Relaxed structures from a DFT study of Al substituting for Ni at the coincidence interface of NiAl(110) with O-terminated α-quartz SiO2(0001)

They can include metastable forms and reference structures, such as a clean host or a free molecule. Learned potentials proposed many of the starting structures, and made any amorphous part.

A slab (Al92Ni92O96Si40, net moment 1.9 μB), relaxed in r2SCAN with the first 54 atoms held:
320
Lattice="8.5906 0 0 0 20.2483 0 0 0 36.5" pbc="T T F"
Si 1.721 12.199 15.049
O 2.204 10.683 15.067
Si 1.805 7.101 15.336
Si 5.924 9.851 15.316
Si 1.688 17.089 15.341
Si 6.051 14.707 15.378
Si 6.151 19.43 15.353
Si 1.35 2.234 15.541
Si 5.831 4.633 15.468
O 5.475 0.411 16.125
O 1.165 8.38 16.137
O 6.087 8.532 16.229
O 5.422 11.062 16.289
O 6.557 13.489 16.318
O 2.344 15.921 16.283
O 1.01 3.581 16.354
O 2.326 6.003 16.386
O 5.229 15.69 16.383
O 0.728 17.831 16.438
O 6.41 18.176 16.367
O 6.87 3.853 16.504
Al 2.36 9.73 16.47
O 1.416 0.973 16.603
O 4.889 5.296 16.65
O 1.46 12.817 16.575
Al 8.49 4.444 17.481
Al 3.287 5 17.531
Al 5.874 12.322 17.498
Al 5.809 16.915 17.548
Al 3.006 16.685 17.829
Al 0.069 16.781 17.811
Al 0.117 0.612 17.944
Al 2.833 0.674 17.907
Al 5.644 0.659 17.853
Al 0.334 8.46 17.875
Al 0.188 12.48 17.932
Al 2.891 12.56 17.924
Ni 1.487 14.754 17.912
Al 5.774 8.43 17.958
Ni 4.417 14.513 18.017
Ni 7.367 14.653 18.017
Al 5.869 4.613 18.116
Ni 4.17 10.477 18.078
Ni 1.561 18.764 18.133
Ni 7.201 18.951 18.122
Ni 7.101 2.482 18.219
Ni 1.925 3.15 18.195
Ni 1.363 6.28 18.234
Ni 4.206 18.799 18.171
Ni 4.3 2.659 18.31
Ni 7.466 6.517 18.319
Ni 7.521 10.481 18.267
Ni 2.962 8.428 18.371
Ni 1.549 10.507 18.466
O 3.618 18.616 6.503
O 4.514 12.817 6.593
O 8.093 16.005 6.605
O 0.292 10.147 6.721
O 0.011 0.393 6.844
O 4.611 2.855 6.845
O 8.558 5.292 6.85
O 4.347 7.27 6.869
O 5.251 11.876 7.677
O 0.923 4.362 7.766
O 5.014 16.924 7.786
O 0.913 19.724 7.818
O 5.271 1.83 7.905
O 0.966 9.303 7.919
Si 7.527 16.323 8.049
Si 3.849 18.122 8.016
O 5.216 6.63 8.068
Si 4.05 12.869 8.143
Si 8.336 10.336 8.233
O 6.293 17.476 8.17
Si 8.288 0.369 8.43
Si 4.066 2.82 8.365
Si 8.297 5.2 8.441
Si 3.971 7.627 8.402
O 2.628 12.287 8.579
O 6.916 9.771 8.678
O 6.962 14.955 8.742
O 2.582 17.401 8.701
O 2.621 2.279 8.757
O 7.056 4.423 9.072
O 2.669 7.04 9.106
O 4.365 9.04 9.066
O 0.115 11.643 9.105
O 4.424 14.099 9.107
O 8.554 17.045 9.088
O 4.404 19.229 9.069
O 7.016 19.92 9.058
O 0.129 1.6 9.386
O 4.447 3.979 9.424
O 0.092 6.422 9.422
Si 5.734 9.573 9.749
Si 1.529 12.128 9.747
Si 5.808 14.618 9.795
Si 1.382 17.335 9.763
Si 5.695 19.638 9.929
Si 1.565 2.074 9.953
Si 5.846 4.386 10.13
Si 1.427 6.998 10.131
O 5.404 10.953 10.512
O 1.347 13.518 10.525
O 1.286 18.725 10.611
O 5.352 0.792 10.682
O 1.101 8.476 10.689
O 5.47 15.913 10.69
O 1.327 3.46 10.763
O 5.669 5.838 10.816
O 6.234 8.461 10.814
O 2.007 10.986 10.79
O 6.307 13.432 10.779
O 1.711 16.149 10.816
O 2.147 0.958 10.963
O 5.999 18.515 11.057
O 6.157 3.274 11.268
O 1.823 5.999 11.357
Si 1.655 9.666 11.636
Si 5.829 12.111 11.555
Si 1.588 14.736 11.552
Si 6.063 7.129 11.69
Si 5.788 17.074 11.746
Si 1.778 19.813 11.689
Si 5.726 1.824 11.849
Si 1.516 4.524 11.954
O 3.014 9.156 12.33
O 2.978 14.537 12.372
O 7.461 6.892 12.469
O 7.064 11.631 12.46
O 4.531 12.422 12.475
O 0.285 14.745 12.535
O 3.071 19.314 12.512
O 7.151 16.767 12.576
O 4.382 2.006 12.743
O 0.518 10.004 12.728
O 4.488 17.105 12.73
O 0.582 20.116 12.731
O 6.929 1.279 12.766
O 0.125 4.592 12.815
O 4.873 7.338 12.763
O 2.749 4.112 12.926
Si 3.886 13.626 13.338
Si 3.948 8.472 13.431
Si 8.174 15.881 13.443
Si 8.122 11.024 13.493
Si 3.877 18.368 13.533
Si 8.122 0.66 13.641
Si 8.047 5.869 13.561
Si 3.683 3.057 13.72
O 0.822 16.733 14.042
O 4.851 9.607 14.132
O 5.102 14.36 14.114
O 5.176 19.108 14.118
O 0.358 12.251 14.18
O 0.23 1.9 14.435
O 0.664 6.548 14.374
O 4.874 3.826 14.5
O 2.901 13.115 14.499
O 6.825 5.526 14.576
O 3.068 7.731 14.569
O 7.354 10.218 14.66
O 7.587 19.859 14.744
O 2.796 2.309 14.84
O 7.401 15.332 14.755
O 2.925 17.975 14.787
Ni 7.176 16.691 19.719
Ni 4.481 12.614 19.768
Ni 7.213 12.614 19.827
Ni 1.525 16.65 19.848
Ni 4.454 16.679 19.779
Ni 7.221 0.533 19.927
Al 0.119 14.621 19.903
Al 2.965 14.636 19.872
Al 5.851 14.645 19.901
Ni 1.517 0.437 19.987
Ni 4.359 0.492 19.993
Al 0.157 2.54 19.962
Ni 7.338 4.529 20.027
Ni 4.3 4.555 20.019
Al 5.812 6.528 20.04
Al 2.989 6.612 20.007
Ni 7.273 8.547 19.996
Al 5.837 10.588 19.98
Ni 1.552 12.592 20.019
Al 0.062 18.698 19.987
Al 5.801 18.742 19.992
Al 5.795 2.545 20.13
Ni 1.557 4.577 20.14
Ni 4.518 8.579 20.127
Al 2.919 18.689 20.058
Al 2.914 2.48 20.178
Al 0.156 6.569 20.218
Ni 1.479 8.593 20.245
Al 0.077 10.595 20.237
Al 3.061 10.557 20.168
Ni 1.545 14.634 21.886
Ni 7.24 14.642 21.923
Ni 4.417 14.657 21.895
Al 0.066 16.654 21.898
Al 2.978 16.655 21.904
Al 5.835 16.673 21.911
Al 0.077 0.474 22.003
Al 2.945 0.46 22.049
Al 5.823 0.475 22.02
Ni 7.282 2.498 22.031
Al 0.079 12.638 22.012
Al 3.019 12.633 21.992
Al 5.82 12.635 21.954
Ni 1.487 18.678 22.015
Ni 4.405 18.68 21.999
Ni 7.245 18.695 22.012
Ni 1.484 2.496 22.087
Ni 4.389 2.499 22.094
Al 0.104 4.527 22.117
Al 2.964 4.531 22.124
Al 5.829 4.521 22.073
Ni 4.408 6.539 22.053
Ni 7.231 6.524 22.096
Ni 1.588 6.558 22.138
Al 2.998 8.569 22.13
Al 5.865 8.561 22.103
Ni 1.572 10.608 22.133
Ni 4.456 10.596 22.108
Ni 7.202 10.621 22.108
Al 0.077 8.571 22.155
Al 0.104 14.641 23.947
Al 2.97 14.646 23.944
Ni 1.535 16.662 23.905
Ni 1.508 0.492 24.047
Ni 4.405 0.474 24.05
Ni 7.249 0.472 24.047
Ni 1.563 12.61 24.022
Ni 7.218 12.628 24.041
Al 5.819 14.656 23.961
Ni 4.405 16.685 23.975
Ni 7.234 16.669 23.999
Al 0.094 18.695 24.022
Al 2.946 18.699 24.007
Al 5.822 18.693 24.031
Al 0.086 2.514 24.103
Al 2.952 2.503 24.095
Al 5.841 2.491 24.099
Ni 4.416 4.504 24.134
Al 2.997 6.545 24.146
Al 5.82 6.541 24.139
Al 0.101 6.551 24.128
Ni 4.42 8.568 24.126
Ni 7.261 8.573 24.148
Al 0.095 10.602 24.095
Al 2.988 10.598 24.104
Al 5.836 10.606 24.125
Ni 4.419 12.621 24.089
Ni 1.528 4.544 24.153
Ni 7.252 4.533 24.159
Ni 1.538 8.577 24.16
Ni 7.285 14.67 25.95
Al 0.177 16.659 25.926
Al 2.95 0.48 26.048
Al 0.095 12.628 25.99
Ni 1.546 14.619 25.97
Ni 4.352 14.683 25.952
Al 2.912 16.674 25.96
Ni 4.333 18.693 26.006
Ni 7.295 18.659 26.026
Al 5.831 0.411 26.099
Al 0.102 0.481 26.055
Ni 1.532 2.505 26.105
Ni 4.4 2.478 26.114
Ni 7.255 2.495 26.117
Al 2.975 4.517 26.148
Ni 1.567 6.563 26.127
Ni 7.243 6.555 26.135
Al 2.99 8.586 26.135
Al 5.819 8.584 26.138
Ni 1.528 10.596 26.1
Ni 4.408 10.612 26.088
Ni 7.263 10.612 26.102
Al 2.997 12.619 26.109
Al 5.785 16.663 26.091
Ni 1.532 18.717 26.057
Al 0.106 4.548 26.185
Al 5.82 4.524 26.182
Ni 4.399 6.554 26.201
Al 0.102 8.551 26.181
Al 5.779 12.707 26.202
Ni 1.482 12.641 27.922
Ni 7.35 12.616 27.94
Ni 4.183 16.592 27.947
Ni 7.459 16.663 27.854
Ni 1.558 0.463 27.983
Ni 4.353 0.474 28.019
Ni 7.292 0.495 28.017
Ni 5.869 14.758 27.954
Ni 1.492 16.683 28.031
Ni 5.788 18.537 27.964
Ni 1.57 4.481 28.069
Ni 0.118 6.472 28.104
Ni 1.572 8.635 28.087
Ni 4.386 8.666 28.071
Ni 7.242 8.655 28.087
Al 0.075 14.596 28.059
Al 2.985 14.575 28.075
Al 0.068 18.77 28.1
Al 0.119 2.475 28.22
Al 2.967 2.486 28.233
Al 5.819 2.458 28.162
Ni 7.254 4.486 28.155
Ni 4.363 4.573 28.167
Al 5.904 6.65 28.224
Al 0.115 10.657 28.215
Al 2.956 10.678 28.161
Al 5.845 10.652 28.152
Al 3.023 18.685 28.162
Al 2.878 6.585 28.27
Al 5.863 16.726 29.57
Al 5.846 19.991 29.698
Al 0.102 7.997 29.789
Al 5.826 4.546 29.996
Al 8.588 16.682 29.951
